Relaxed structures: amorphous SiO2/HfO2 with an oxide layer of 50% Nd and 50% Ra

Each slab has the added oxide between SiO2 below and HfO2 above. Learned potentials melted, quenched and relaxed it. DFT then relaxed only its middle, for up to 12 steps.

A slab (Hf24Nd4O106Ra4Si24), relaxed in r2SCAN:
162
Lattice="10.5 0 0 0 10.5 0 0 0 30" pbc="T T F"
O 4.016 4.548 5.446
O 9.2 5.596 5.518
O 5.059 8.904 5.527
O 1.372 5.433 5.565
O 3.246 7.139 5.625
O 6.581 5.103 5.652
O 7.426 7.683 5.691
O 5.934 2.507 5.81
O 7.062 10.428 5.764
O 8.515 2.015 5.913
O 2.529 9.743 5.904
Si 2.9 5.617 6.033
O 0.161 3.307 6.086
Si 5.436 4.038 6.117
Si 7.759 6.128 6.1
O 0.315 0.647 6.216
Si 0.003 4.905 6.239
Si 3.629 8.592 6.197
Si 6.535 8.962 6.193
Si 7.073 1.446 6.343
Si 9.963 1.967 6.616
Si 1.467 10.311 6.989
O 5.168 4.098 7.733
O 2.956 5.472 7.659
O 7.894 6.068 7.711
O 0.84 8.974 7.707
O 10.377 5.223 7.838
O 3.792 8.636 7.833
O 6.391 8.9 7.832
O 7.075 1.338 7.962
O 2.117 0.875 8.062
O 9.82 1.981 8.236
O 5.305 6.587 8.192
O 4.625 1.343 8.541
Si 4.356 5.309 8.457
Si 5.158 8.145 8.574
Si 9.157 5.873 8.691
O 9.622 7.441 9.01
Si 0.028 8.73 9.131
Si 6.045 1.52 9.215
Si 3.144 1.195 9.267
O 9.671 10.127 9.368
Si 10.144 1.155 9.584
O 3.091 2.698 9.921
O 8.795 5.067 9.973
O 4.305 5.005 10.055
O 1.231 1.08 10.183
O 5.808 2.827 10.206
O 5.114 8.417 10.152
O 6.251 0.301 10.294
O 3.537 0.045 10.372
O 0.932 8.573 10.5
Si 4.343 3.457 10.601
Si 4.981 9.915 10.782
O 9.745 1.759 11.121
Si 0.76 1.281 11.749
Si 0.943 8.788 12.111
O 4.083 3.506 12.206
Ra 9.66 4.694 12.213
O 4.955 9.764 12.367
O 0.573 10.355 12.47
O 1.611 2.302 12.616
O 1.843 4.909 12.723
O 7.798 7.115 12.719
O 2.458 8.553 12.671
Nd 6.031 5.674 12.787
O 10.414 7.817 12.917
Si 2.633 3.589 13.086
O 7.254 3.972 13.074
Si 3.892 9.006 13.332
Si 8.926 7.578 13.759
O 4.595 7.708 13.923
Ra 7.81 1.63 14.185
O 8.642 8.973 14.534
O 3.515 10.133 14.452
O 3.008 3.506 14.646
O 9.233 6.315 14.743
O 5.495 5.66 15.01
O 5.419 1.58 15.189
Ra 1.559 5.95 15.155
Si 4.62 0.258 15.628
O 5.634 9.506 15.76
O 10.305 4.194 15.919
Hf 5.421 7.48 15.897
O 0.234 0.008 16.043
Nd 4.983 3.71 15.997
O 7.326 3.668 16.137
Nd 2.079 9.322 16.325
Hf 8.682 5.077 16.445
Hf 9.167 9.382 16.437
O 7.284 7.186 16.674
O 3.572 7.428 16.656
O 0.192 7.884 16.748
O 3.564 0.519 16.821
O 8.278 0.597 16.85
Ra 0.626 2.238 17.45
Nd 7.225 2.174 18.199
O 8.966 3.609 18.247
O 5.259 3.36 18.253
O 5.352 6.071 18.287
O 9.021 6.118 18.308
O 1.889 5.982 18.409
O 5.41 8.576 18.522
O 8.864 8.714 18.455
O 1.991 8.685 18.573
Hf 3.681 7.224 18.793
Hf 0.225 7.293 18.766
Hf 7.119 7.253 18.759
O 0.165 0.422 19.567
O 7.131 0.404 19.732
O 3.656 0.454 19.804
Hf 5.342 4.514 19.892
Hf 8.976 4.631 19.968
O 7.166 5.728 20.047
Hf 5.335 9.896 20.035
Hf 1.925 4.678 20.124
Hf 8.919 9.927 20.05
Hf 1.946 10.006 20.089
O 3.701 5.837 20.237
O 0.143 5.869 20.259
O 0.3 3.349 20.373
O 7.165 3.26 20.406
O 3.537 3.374 20.445
O 0.131 8.53 20.464
O 3.675 8.498 20.497
O 7.222 8.475 20.482
O 1.916 4.427 22.102
O 5.418 4.428 22.101
O 8.916 4.427 22.1
O 1.915 9.679 22.113
O 5.417 9.678 22.111
O 8.914 9.678 22.116
O 1.916 1.898 22.301
O 5.413 1.899 22.302
O 8.914 1.899 22.302
O 1.916 7.153 22.306
O 5.414 7.151 22.305
O 8.916 7.152 22.306
Hf 0.166 3.013 22.583
Hf 3.665 3.012 22.585
Hf 7.164 3.014 22.583
Hf 0.166 8.266 22.598
Hf 3.666 8.264 22.596
Hf 7.165 8.265 22.597
Hf 1.915 0.429 23.696
Hf 5.415 0.427 23.695
Hf 8.914 0.431 23.697
Hf 1.915 5.674 23.688
Hf 5.414 5.674 23.688
Hf 8.915 5.673 23.688
O 0.165 1.575 24.112
O 3.663 1.573 24.116
O 7.163 1.575 24.114
O 0.165 4.378 24.058
O 3.666 4.378 24.058
O 7.168 4.379 24.058
O 0.165 6.819 24.117
O 3.664 6.819 24.118
O 7.163 6.819 24.116
O 0.166 9.633 24.073
O 3.669 9.63 24.07
O 7.163 9.632 24.072

A slab (Hf24Nd4O106Ra4Si24), relaxed in r2SCAN:
162
Lattice="10.5 0 0 0 10.5 0 0 0 30" pbc="T T F"
O 6.726 3.791 5.191
O 4.233 2.712 5.261
O 1.91 1.123 5.651
O 9.252 4.657 5.688
Si 5.255 3.833 5.877
O 4.84 5.424 5.855
O 0.233 6.815 6.005
O 0.331 9.541 6.026
Si 3.357 1.663 6.178
Si 7.985 3.82 6.219
O 4.16 0.255 6.405
O 8.288 2.269 6.538
O 8.543 8.26 6.48
Si 10.364 5.351 6.643
Si 10.164 8.204 6.639
Si 1.011 0.326 6.752
O 1.026 4.237 6.786
O 6.202 9.382 6.879
O 4.175 7.852 7.011
Si 4.406 6.244 7.221
Si 4.647 9.438 7.258
O 10.489 1.35 7.458
O 2.946 2.609 7.458
O 5.408 3.419 7.473
Si 7.622 9.087 7.533
O 7.623 4.59 7.609
O 3.037 5.492 7.612
Si 8.918 1.454 7.776
Si 2.288 4.052 7.787
O 8.337 10.475 7.87
O 1.908 10.267 7.976
O 9.9 5.67 8.175
O 10.433 8.205 8.254
O 5.475 5.844 8.43
Si 6.268 4.406 8.463
O 4.267 9.809 8.8
O 7.386 8.302 8.918
O 8.599 2.178 9.174
Si 10.288 6.881 9.181
Si 2.779 10.118 9.277
O 2.08 3.927 9.437
O 6.642 3.739 9.896
O 2.758 1.002 10.048
O 1.067 6.579 10.104
O 9.127 7.209 10.3
O 2.318 8.996 10.321
Si 7.916 8.283 10.402
Si 7.983 2.948 10.482
O 8.33 9.823 10.683
Si 2.189 3.691 11.044
O 8.871 4.039 11.3
O 6.701 7.908 11.393
Si 2.401 1.421 11.546
O 1.108 2.456 11.495
O 7.682 1.763 11.57
O 3.422 2.729 11.713
Si 1.183 6.379 11.718
O 2.162 5.078 11.856
Si 2.687 8.976 11.893
Si 7.903 0.191 11.998
O 4.239 8.73 12.163
O 10.285 6.031 12.387
O 1.809 7.723 12.443
O 6.336 10.288 12.438
O 2.346 0.046 12.451
Si 5.83 8.706 12.526
Si 9.034 4.992 12.661
O 7.747 5.79 13.115
O 8.939 10.243 13.109
O 9.543 4.108 13.959
O 6.118 8.104 13.952
Nd 5.681 1.792 14.328
Nd 8.554 8.279 14.582
Ra 10.074 1.431 14.869
Nd 6.223 5.835 14.976
O 7.623 1.501 15.08
O 5.309 3.812 15.05
O 9.749 6.448 15.315
Si 9.552 4.866 15.469
O 9.498 9.598 15.991
O 8.108 4.581 16.233
O 4.963 1.228 16.311
O 0.148 4.046 16.318
O 7.065 7.603 16.461
O 4.957 5.848 16.908
O 2.576 2.887 17.123
Ra 7.225 0.149 17.347
Nd 4.729 3.476 17.296
Ra 2.975 0.149 17.72
Ra 9.835 7.728 17.916
Hf 1.108 3.649 18.131
Hf 5.943 7.104 18.052
Hf 8.326 3.93 18.249
O 9.775 2.422 18.422
O 6.788 2.629 18.511
O 4.748 8.684 18.649
O 9.966 5.099 18.795
O 7.197 5.583 18.766
O 1.534 8.829 18.793
O 2.023 5.081 19.17
O 7.31 8.509 19.153
O 1.503 2.103 19.522
O 4.578 1.854 19.768
O 4.851 5.732 19.796
O 9.814 8.941 20.324
O 8.274 0.74 20.379
Hf 9.983 1.929 20.446
O 8.384 3.642 20.394
Hf 6.504 1.992 20.489
Hf 4.626 8.914 20.614
Hf 3.064 5.575 20.738
Hf 1.356 8.939 20.676
O 3.122 10.272 20.68
Hf 9.977 5.421 20.779
Hf 6.675 5.525 20.763
Hf 2.896 1.89 20.939
O 8.445 6.622 20.929
Hf 7.992 9.042 20.857
O 3.163 7.632 20.971
O 0.728 6.905 21.248
O 5.963 10.486 21.248
O 0.618 0.424 21.318
O 0.308 3.623 21.347
O 3.297 3.734 21.373
O 5.983 3.707 21.371
O 5.983 7.427 21.352
O 1.983 1.947 22.949
O 7.233 1.949 22.948
O 1.979 8.938 22.947
O 7.229 8.943 22.945
O 1.981 5.437 22.95
O 7.232 5.439 22.95
O 4.706 1.939 23.149
O 9.954 1.941 23.143
O 4.703 5.437 23.15
O 9.953 5.44 23.146
O 4.701 8.935 23.143
O 9.952 8.941 23.137
Hf 0.567 0.191 23.429
Hf 5.815 0.187 23.43
Hf 0.57 3.69 23.433
Hf 5.82 3.689 23.437
Hf 0.566 7.19 23.43
Hf 5.815 7.187 23.433
Hf 3.231 1.937 24.536
Hf 8.481 1.939 24.533
Hf 3.23 5.434 24.538
Hf 8.481 5.44 24.535
Hf 3.228 8.933 24.534
Hf 8.48 8.939 24.529
O 1.933 0.191 24.903
O 7.184 0.193 24.902
O 1.936 3.689 24.911
O 7.187 3.692 24.912
O 1.933 7.186 24.905
O 7.185 7.194 24.904
O 4.373 0.182 24.956
O 9.625 0.187 24.954
O 4.379 3.685 24.962
O 9.629 3.688 24.956
O 4.374 7.187 24.96
O 9.626 7.193 24.955

A slab (Hf24Nd4O106Ra4Si24), relaxed in r2SCAN:
162
Lattice="10.5 0 0 0 10.5 0 0 0 30" pbc="T T F"
O 2.177 1.953 5.043
O 4.917 3.121 5.305
O 10.025 1.533 5.461
O 7.594 2.522 5.557
O 1.139 9.95 5.563
O 7.888 10.375 5.69
Si 1.027 1.058 5.821
Si 3.613 2.255 5.816
O 4.228 0.771 5.99
Si 8.544 1.323 6.106
Si 6.32 3.353 6.142
O 6.665 4.953 6.149
O 7.317 7.693 6.087
O 0.892 7.412 6.302
O 9.104 5.886 6.423
O 3.289 8.769 6.441
O 0.946 4.78 6.644
Si 1.653 8.799 6.61
Si 7.544 6.204 6.73
Si 7.343 9.203 6.69
Si 0.102 6.146 6.951
Si 4.272 9.977 6.959
O 3.107 3.1 7.116
O 5.803 9.532 7.082
O 1.308 1.248 7.427
O 6.145 2.661 7.62
Si 2.081 4.221 7.651
O 8.712 1.345 7.75
O 3.034 5.487 8.007
O 8.376 9.32 7.97
O 1.35 9.315 8.152
O 3.615 0.023 8.344
O 7.179 6.339 8.308
Si 2.012 0.276 8.538
O 10.498 6.438 8.531
Si 8.544 0.18 8.874
O 5.319 4.562 9.016
Si 5.479 2.96 9.115
O 1.188 4.132 9.133
Si 4.047 5.492 9.354
O 10.005 0.121 9.527
O 4.832 6.899 9.512
O 4.082 2.382 9.641
Si 6.447 7.021 9.617
Si 0.345 5.457 9.75
O 6.487 8.598 9.982
O 7.587 0.32 10.112
O 1.879 0.503 10.129
O 6.641 2.582 10.216
O 9.506 4.879 10.478
Si 0.411 0.073 10.835
O 3.373 5.08 10.762
O 1.049 6.47 10.793
O 7.244 6.335 10.898
Nd 2.347 2.853 11.124
Si 6.762 9.779 11.056
O 5.574 0.402 11.472
O 0.336 9.044 11.458
Si 6.263 1.909 11.646
Si 8.553 5.616 11.564
O 0.264 1.246 11.878
Si 0.484 7.462 11.964
O 5.476 3.196 12.329
O 9.451 6.817 12.289
O 7.553 9.258 12.329
O 7.896 4.642 12.693
O 7.375 1.644 12.861
O 4.801 7.895 12.922
O 1.739 4.338 12.985
Nd 3.4 5.987 13.005
O 2.664 1.993 13.145
O 1.558 7.541 13.122
Si 6.393 4.171 13.292
Ra 3.376 9.978 13.28
O 5.658 5.525 13.607
Nd 6.794 7.534 13.627
Ra 9.72 0.051 13.98
Si 2.224 3.252 14.085
Si 6.814 1.66 14.471
O 5.45 0.86 14.595
O 6.582 3.314 14.686
O 3.517 3.96 14.695
O 1.202 2.718 15.266
O 8.038 1.297 15.438
O 7.661 8.621 15.525
O 1.969 10.368 15.54
O 3.168 7.77 16.104
O 10.389 7.59 16.445
Nd 4.801 3.401 16.47
O 5.375 5.807 16.621
O 10.267 10.13 16.719
Hf 1.21 1.344 16.83
Hf 1.494 8.798 16.758
Ra 5.413 9.828 16.805
Hf 8.844 8.721 17.046
Ra 10.313 4.972 17.093
O 6.128 1.781 17.268
O 10.035 2.29 17.393
Hf 3.602 6.448 17.542
O 2.475 4.786 17.599
Hf 8.02 1.984 17.733
O 2.995 2.081 17.722
O 7.63 4.052 17.75
O 8.043 7.054 18.163
O 1.895 10.238 18.217
O 7.957 10.277 18.241
Hf 6.507 5.572 18.328
O 1.878 7.443 18.349
O 4.817 4.514 18.71
O 4.982 7.306 18.805
Hf 3.071 3.723 19.288
O 4.778 10.073 19.416
Hf 3.111 0.656 19.54
O 8.247 1.889 19.769
O 1.621 2.276 19.839
O 4.428 2.214 19.869
O 9.752 8.8 19.936
Hf 8.443 7.26 20.179
Hf 1.372 7.533 20.224
O 2.724 5.706 20.315
Hf 8.29 10.386 20.267
O 6.869 5.876 20.373
O 10.133 6.124 20.423
Hf 4.912 8.406 20.429
O 7.016 8.761 20.512
O 2.904 8.693 20.64
O 10.075 3.487 21.425
O 9.835 0.79 21.529
O 3.089 3.519 21.497
O 6.582 3.465 21.453
O 6.755 0.82 21.57
O 3.017 0.904 21.584
Hf 1.294 2.544 21.829
Hf 4.881 2.522 21.809
Hf 8.325 2.536 21.814
O 1.318 6.946 22.203
O 4.82 6.945 22.197
O 8.332 6.942 22.201
Hf 3.09 5.411 22.399
Hf 6.595 5.409 22.399
Hf 10.09 5.408 22.401
O 1.339 4.423 22.898
O 4.84 4.425 22.896
O 8.339 4.419 22.907
O 1.323 9.516 22.879
O 4.829 9.518 22.867
O 8.323 9.512 22.882
Hf 3.07 0.117 23.416
Hf 6.571 0.117 23.428
Hf 10.069 0.115 23.427
O 8.33 1.449 23.599
O 1.329 1.453 23.581
O 4.827 1.452 23.584
Hf 1.326 7.848 24.008
Hf 8.329 7.845 24.009
Hf 4.827 7.853 24.003
O 3.079 6.598 24.14
O 6.58 6.6 24.137
O 10.08 6.594 24.146
O 3.082 9.039 24.719
O 6.569 9.038 24.728
O 10.075 9.035 24.728

A slab (Hf24Nd4O106Ra4Si24), relaxed in r2SCAN:
162
Lattice="10.5 0 0 0 10.5 0 0 0 30" pbc="T T F"
O 7.251 0.693 5.39
O 0.292 7.362 5.421
O 4.544 0.043 5.474
O 1.915 9.595 5.546
O 9.718 9.804 5.506
O 3.735 7.748 5.615
O 0.119 4.393 5.839
O 5.562 2.706 5.864
Si 5.759 1.071 6.027
Si 0.486 8.895 5.991
Si 3.477 9.357 5.996
Si 8.717 0.44 6.122
O 9.642 1.796 6.121
O 4.323 5.068 6.121
Si 0.344 5.976 6.318
Si 3.5 6.407 6.577
Si 5.507 4.121 6.736
Si 10.071 3.192 6.833
O 1.92 6.02 6.795
O 6.832 5.11 6.868
O 9.479 6.137 7.247
O 5.866 0.78 7.624
O 8.721 3.647 7.598
O 0.529 8.757 7.625
O 3.595 9.379 7.625
O 8.28 10.356 7.594
Si 8.234 5.179 7.735
O 0.654 3.058 8.049
O 4.152 6.838 8.004
O 6.113 8.684 8.01
O 5.189 3.599 8.244
Si 6.819 10.139 8.277
Si 4.563 8.34 8.429
O 0.574 0.648 8.621
O 2.972 2.071 8.883
Si 1.342 2.017 9.047
Si 0.458 9.596 8.997
O 7.848 5.559 9.243
Si 4.207 3.023 9.4
O 6.9 0.13 9.812
O 1.727 9.034 9.839
O 9.655 9.344 9.935
O 4.294 8.537 10.01
O 3.559 4.242 10.224
O 5.16 2.161 10.447
O 10.065 4.649 10.375
O 0.953 2.385 10.573
Si 8.725 5.544 10.603
Si 2.84 8.256 10.705
O 2.593 6.657 10.763
Si 6.48 1.265 10.866
O 9.079 7.034 10.983
O 7.629 2.344 11.262
Si 9.303 8.58 11.341
Si 0.408 3.681 11.377
Si 3.003 5.229 11.428
O 7.914 4.826 11.803
O 1.643 4.502 11.978
O 7.944 9.115 12.016
O 2.783 8.878 12.202
O 6.101 0.551 12.268
O 0.069 8.639 12.33
Si 8.226 3.344 12.445
O 9.858 3.151 12.537
O 4.111 5.249 12.559
Nd 5.151 3.294 12.994
Si 7.229 10.103 13.14
Si 1.434 8.605 13.207
O 3.585 1.727 13.56
O 8.39 0.541 13.705
O 7.398 3.32 13.811
O 1.756 7.314 14.036
O 1.453 9.958 14.091
O 6.242 9.338 14.161
Nd 3.914 10.024 14.364
Nd 10.349 0.977 14.783
Si 3.256 2.397 15.062
O 4.376 3.591 15.064
O 1.693 2.803 15.16
Ra 4.005 6.159 15.644
O 3.716 1.172 16.035
O 3.203 9.133 16.266
O 9.535 9.984 16.34
O 9.58 2.289 16.509
Nd 7.742 3.817 16.5
Ra 0.727 7.83 16.488
Ra 7.174 8.301 16.564
O 6.443 5.705 16.821
O 9.803 4.94 16.95
O 2.34 4.97 17.043
Hf 0.88 3.543 17.059
O 7.066 1.414 17.541
O 1.511 1.577 17.588
Hf 2.965 0.056 17.751
Hf 8.908 0.761 17.811
O 4.363 6.754 18.607
O 1.488 9.437 18.578
O 4.675 9.475 18.566
O 4.647 4.265 18.715
O 7.85 4.256 18.734
O 8.163 6.902 18.661
O 7.818 9.702 18.733
O 0.987 6.692 18.799
Hf 6.185 5.694 18.933
O 0.901 4.094 18.964
Hf 2.708 5.429 19.114
Hf 9.766 5.542 19.148
Hf 6.026 0.357 19.182
O 4.099 1.406 19.163
O 9.198 1.743 19.508
Ra 1.225 1.666 20.291
Hf 4.65 3.073 20.29
O 6.261 7.181 20.318
Hf 4.411 8.19 20.262
Hf 1.075 8.267 20.292
Hf 8.15 8.273 20.303
O 6.365 1.868 20.419
Hf 8.015 3.09 20.388
O 2.759 6.973 20.532
O 9.788 7.057 20.553
O 2.952 4.142 20.72
O 6.265 4.399 20.758
O 9.538 4.363 20.799
O 2.798 9.529 20.84
O 9.857 9.55 20.763
O 6.195 9.64 20.788
O 1.031 3.096 22.459
O 4.531 3.094 22.457
O 8.028 3.096 22.46
O 1.033 8.346 22.456
O 4.529 8.343 22.458
O 8.028 8.346 22.455
O 1.031 0.373 22.652
O 4.53 0.37 22.652
O 8.03 0.372 22.651
O 1.03 5.621 22.65
O 4.53 5.618 22.652
O 8.029 5.62 22.651
Hf 2.779 4.505 22.94
Hf 6.279 4.505 22.943
Hf 9.779 4.506 22.943
Hf 2.779 9.755 22.943
Hf 6.279 9.755 22.942
Hf 9.78 9.758 22.939
Hf 1.031 1.841 24.043
Hf 4.531 1.84 24.041
Hf 8.03 1.841 24.043
Hf 1.031 7.091 24.039
Hf 4.53 7.089 24.041
Hf 8.03 7.091 24.039
O 2.781 3.132 24.414
O 6.278 3.132 24.415
O 9.78 3.134 24.416
O 2.779 8.382 24.415
O 6.28 8.382 24.414
O 9.779 8.384 24.409
O 2.78 0.691 24.47
O 6.281 0.691 24.468
O 9.78 0.693 24.467
O 2.779 5.941 24.465
O 6.28 5.941 24.468
O 9.78 5.944 24.467

A slab (Hf24Nd4O106Ra4Si24), relaxed in r2SCAN:
162
Lattice="10.5 0 0 0 10.5 0 0 0 30" pbc="T T F"
O 6.674 5.241 5.289
O 9.338 4.465 5.429
O 5.724 2.921 5.533
O 8.583 6.984 5.518
O 5.652 0.36 5.662
O 3.814 4.537 5.744
O 0.932 2.723 5.805
O 0.122 8.522 5.76
O 7.84 9.416 5.757
Si 8.158 5.497 5.918
O 5.369 8.294 5.909
O 1.144 0.239 6.003
Si 5.435 4.437 5.987
O 3.397 1.702 6.096
O 3.029 6.829 6.125
Si 9.041 8.372 6.175
Si 5.002 1.686 6.279
Si 6.322 9.556 6.323
Si 0.051 3.935 6.383
Si 1.845 1.586 6.506
O 1.177 5.092 6.605
O 2.973 9.179 6.65
Si 1.333 9.261 6.607
Si 2.759 5.348 6.707
Si 4.019 7.942 6.741
O 5.596 4.886 7.55
O 8.157 5.403 7.546
O 5.412 1.902 7.824
O 9.838 3.473 7.778
O 8.956 8.503 7.796
O 6.14 9.698 7.941
O 1.737 1.59 8.125
O 4.577 7.365 8.177
O 0.969 8.95 8.164
O 3.217 5.222 8.289
Si 8.679 4.283 8.596
Si 4.744 5.787 8.603
Si 9.995 9.21 8.809
O 9.903 0.354 8.858
O 7.448 3.324 9.054
Si 6.037 2.513 9.196
Si 0.849 1.059 9.404
Si 5.922 10.078 9.525
O 5.914 5.988 9.776
O 8.775 5.172 9.947
O 6.23 1.117 9.961
O 5.073 3.466 10.107
O 9.914 8.347 10.143
O 4.453 9.668 10.124
O 1.821 10.473 10.119
O 7.152 9.428 10.403
O 0.385 2.118 10.543
Si 7.312 5.63 10.567
Si 3.111 10.128 11.053
O 7.8 6.971 11.326
O 8.672 1.046 11.44
Si 9.261 7.726 11.466
O 3.541 1.071 11.693
Si 5.251 4.054 11.673
O 6.855 4.59 11.731
Si 7.849 10.208 11.681
Si 10.073 1.797 11.963
O 4.286 5.216 12.094
O 2.768 9.039 12.165
O 10.277 6.899 12.345
O 8.843 9.066 12.317
O 5.253 2.772 12.67
O 6.642 10.375 12.738
O 9.678 3.1 12.816
Ra 5.126 7.596 12.8
O 0.299 0.757 12.974
Si 4.061 1.755 13.044
Nd 8.923 5.332 13.654
Nd 0.648 9.036 13.724
O 2.935 2.365 14.007
O 4.638 0.585 14.083
Si 6.246 0.23 14.275
O 7.309 6.799 14.342
O 9.243 9.87 14.919
O 7.021 1.387 15.039
O 9.989 7.173 15.022
Nd 9.495 1.792 15.055
O 6.333 9.387 15.19
Ra 1.664 4.507 15.256
O 2.178 9.609 15.34
O 9.436 4.131 15.434
Hf 8.338 8.19 15.38
Hf 2.712 0.97 15.561
O 1.117 1.931 15.994
O 3.97 1.123 17.08
Nd 6.831 0.185 17.198
O 8.645 1.545 17.307
O 2.913 5.215 17.321
O 8.014 8.51 17.353
Ra 8.601 4.693 17.923
Ra 3.191 8.335 17.939
O 5.233 10.159 18.85
O 10.448 3.068 18.917
O 5.176 3.214 18.879
O 9.97 6.845 18.933
Hf 3.643 4.731 19.017
O 4.775 6.44 18.962
O 10.356 10.009 18.985
Hf 3.985 1.401 19.1
Hf 9.33 1.391 19.169
Hf 8.911 8.533 19.192
O 7.831 10.388 19.48
O 2.556 0.166 19.616
O 2.725 2.872 19.687
O 7.875 2.45 19.989
O 1.979 5.224 20.103
O 7.165 5.099 20.184
O 1.916 8.127 20.231
O 7.261 8.064 20.248
Hf 6.277 3.348 20.595
Hf 0.956 3.362 20.555
Hf 0.621 6.624 20.573
Hf 5.886 6.58 20.581
Hf 1.07 9.905 20.612
Hf 6.154 9.889 20.592
O 5.147 1.324 20.936
O 0.023 1.377 20.997
O 4.75 4.839 21.107
O 10.159 4.859 21.139
O 4.887 8.408 21.12
O 9.988 8.426 21.102
O 0.835 3.134 22.725
O 6.084 3.12 22.718
O 0.843 6.639 22.735
O 6.092 6.615 22.726
O 0.842 10.125 22.728
O 6.09 10.116 22.723
O 3.555 3.123 22.911
O 8.807 3.129 22.918
O 3.562 6.625 22.923
O 8.813 6.628 22.93
O 3.561 10.123 22.92
O 8.811 10.124 22.924
Hf 4.671 1.374 23.2
Hf 9.921 1.378 23.205
Hf 4.675 4.872 23.202
Hf 9.925 4.878 23.214
Hf 4.676 8.373 23.207
Hf 9.929 8.378 23.219
Hf 2.087 3.126 24.308
Hf 7.333 3.122 24.306
Hf 2.093 6.628 24.318
Hf 7.338 6.62 24.315
Hf 2.088 10.127 24.313
Hf 7.337 10.121 24.311
O 0.787 1.385 24.679
O 3.231 1.377 24.73
O 6.036 1.373 24.677
O 8.478 1.374 24.73
O 0.794 4.882 24.688
O 3.237 4.872 24.729
O 6.04 4.865 24.68
O 8.483 4.871 24.739
O 0.793 8.386 24.699
O 3.236 8.378 24.735
O 6.041 8.369 24.684
O 8.483 8.374 24.741

A slab (Hf24Nd4O106Ra4Si24), relaxed in r2SCAN:
162
Lattice="10.5 0 0 0 10.5 0 0 0 30" pbc="T T F"
O 9.456 5.36 5.363
O 6.75 5.894 5.385
O 4.896 7.964 5.359
O 4.37 0.25 5.659
O 1.628 4.806 5.745
O 0.571 7.324 5.659
O 4.18 5.397 5.817
O 2.514 9.02 5.761
Si 5.356 6.507 5.978
O 6.089 2.103 6.126
O 3.513 2.834 6.104
Si 0.357 5.767 6.098
Si 4.083 9.208 6.083
O 0.042 10.028 6.113
Si 8.049 5.33 6.19
Si 1.043 8.726 6.32
Si 3.06 4.377 6.418
Si 4.574 1.642 6.477
O 7.927 3.803 6.698
O 8.487 1.21 6.895
Si 7.349 2.369 7.106
Si 9.803 0.37 7.317
O 8.207 6.273 7.51
O 5.62 6.753 7.561
O 0.142 5.611 7.719
O 4.476 9.098 7.664
O 1.114 8.47 7.912
O 0.369 1.413 8.022
O 2.906 4.525 8.041
O 4.504 1.344 8.082
O 9.441 9.755 8.446
Si 4.758 7.742 8.498
O 6.78 2.412 8.643
Si 9.351 6.058 8.624
O 3.315 7.041 8.664
Si 0.017 8.71 9.07
Si 3.365 5.529 9.306
Si 5.263 1.949 9.384
O 9.568 7.426 9.427
Si 0.808 1.688 9.553
O 9.104 4.922 9.802
O 2.289 1.16 9.873
O 0.627 3.259 9.858
O 5.396 8.299 9.852
O 4.841 5.776 10.136
O 5.028 3.289 10.184
O 10.181 0.949 10.439
O 2.288 5.282 10.426
O 4.829 0.791 10.508
O 0.497 8.983 10.552
Si 10.117 4.038 10.831
O 7.107 6.748 10.833
Si 3.295 0.509 11.005
Nd 6.85 4.435 10.96
Si 5.519 7.118 10.975
O 3.017 9.392 11.039
O 9.002 2.986 11.499
Nd 8.557 8.447 11.681
Si 1.689 8.74 11.689
Si 9.526 1.377 11.868
O 0.356 4.91 11.932
Si 1.882 5.574 11.993
O 1.688 7.201 12.019
O 8.415 0.307 12.238
O 5.02 7.37 12.425
O 2.821 1.043 12.467
O 0.246 1.59 12.898
O 1.086 9.606 12.887
O 8.967 6.862 12.976
O 6.957 5.034 13.116
O 2.89 5.08 13.071
Si 1.494 0.628 13.421
Si 8.142 5.868 13.976
Nd 4.551 6.024 14.43
Ra 7.054 2.571 14.745
O 8.956 4.737 14.746
O 1.655 0.592 14.958
O 7.404 6.912 15.001
O 4.803 4.124 15.586
O 3.141 6.973 15.872
O 0.038 6.58 16.235
O 9.384 2.559 16.444
Si 7.3 7.228 16.642
Ra 2.698 2.217 16.677
Hf 9.567 4.81 16.744
O 5.755 6.701 16.826
O 7.264 4.016 16.885
O 6.703 1.317 16.975
O 1.046 4.287 17.014
O 7.529 8.791 16.974
O 4.848 9.533 16.961
Hf 1.683 6.178 17.179
Ra 10.472 9.69 17.173
Hf 5.386 4.537 17.537
Hf 4.055 7.853 17.54
O 8.302 6.379 17.578
Hf 8.212 2.491 17.919
Hf 6.398 10.192 18.01
O 2.136 8.127 18.135
O 3.757 5.692 18.238
O 4.752 2.806 18.323
O 1.389 1.082 18.629
O 8.489 0.605 18.654
O 9.172 4.053 18.792
O 0.779 6.184 18.97
O 4.883 0.308 19.433
O 6.243 4.867 19.357
O 4.821 7.867 19.402
Nd 8.29 5.956 20.018
O 0.093 9.344 19.952
O 6.933 9.466 20.071
Hf 4.792 2.3 20.242
Hf 1.299 7.672 20.215
Ra 1.221 3.934 20.281
Hf 1.368 0.367 20.416
Hf 4.738 5.838 20.408
Hf 8.303 0.298 20.609
O 3.917 4.03 20.578
O 2.764 9.328 20.653
Hf 4.763 9.327 20.738
O 6.753 1.661 20.924
O 10.097 1.389 21.023
O 3.048 1.571 21.019
O 2.969 6.718 21.032
O 6.435 6.779 21.118
O 10.145 6.856 21.093
O 1.327 0.18 22.669
O 4.837 0.18 22.67
O 8.328 0.179 22.673
O 1.327 5.431 22.669
O 4.834 5.431 22.671
O 8.327 5.428 22.672
O 1.326 2.704 22.861
O 4.829 2.705 22.863
O 8.326 2.703 22.869
O 1.328 7.955 22.861
O 4.831 7.955 22.864
O 8.329 7.954 22.867
Hf 3.078 1.591 23.152
Hf 6.577 1.588 23.158
Hf 10.076 1.589 23.155
Hf 3.079 6.841 23.153
Hf 6.58 6.838 23.157
Hf 10.078 6.84 23.154
Hf 1.328 4.175 24.251
Hf 4.829 4.175 24.253
Hf 8.327 4.174 24.256
Hf 1.33 9.425 24.251
Hf 4.832 9.425 24.253
Hf 8.33 9.424 24.256
O 3.08 0.217 24.621
O 6.579 0.215 24.631
O 10.079 0.217 24.628
O 3.077 5.467 24.622
O 6.578 5.465 24.63
O 10.076 5.467 24.627
O 3.076 3.027 24.677
O 6.575 3.024 24.683
O 10.079 3.026 24.68
O 3.079 8.277 24.678
O 6.58 8.274 24.682
O 10.081 8.276 24.679
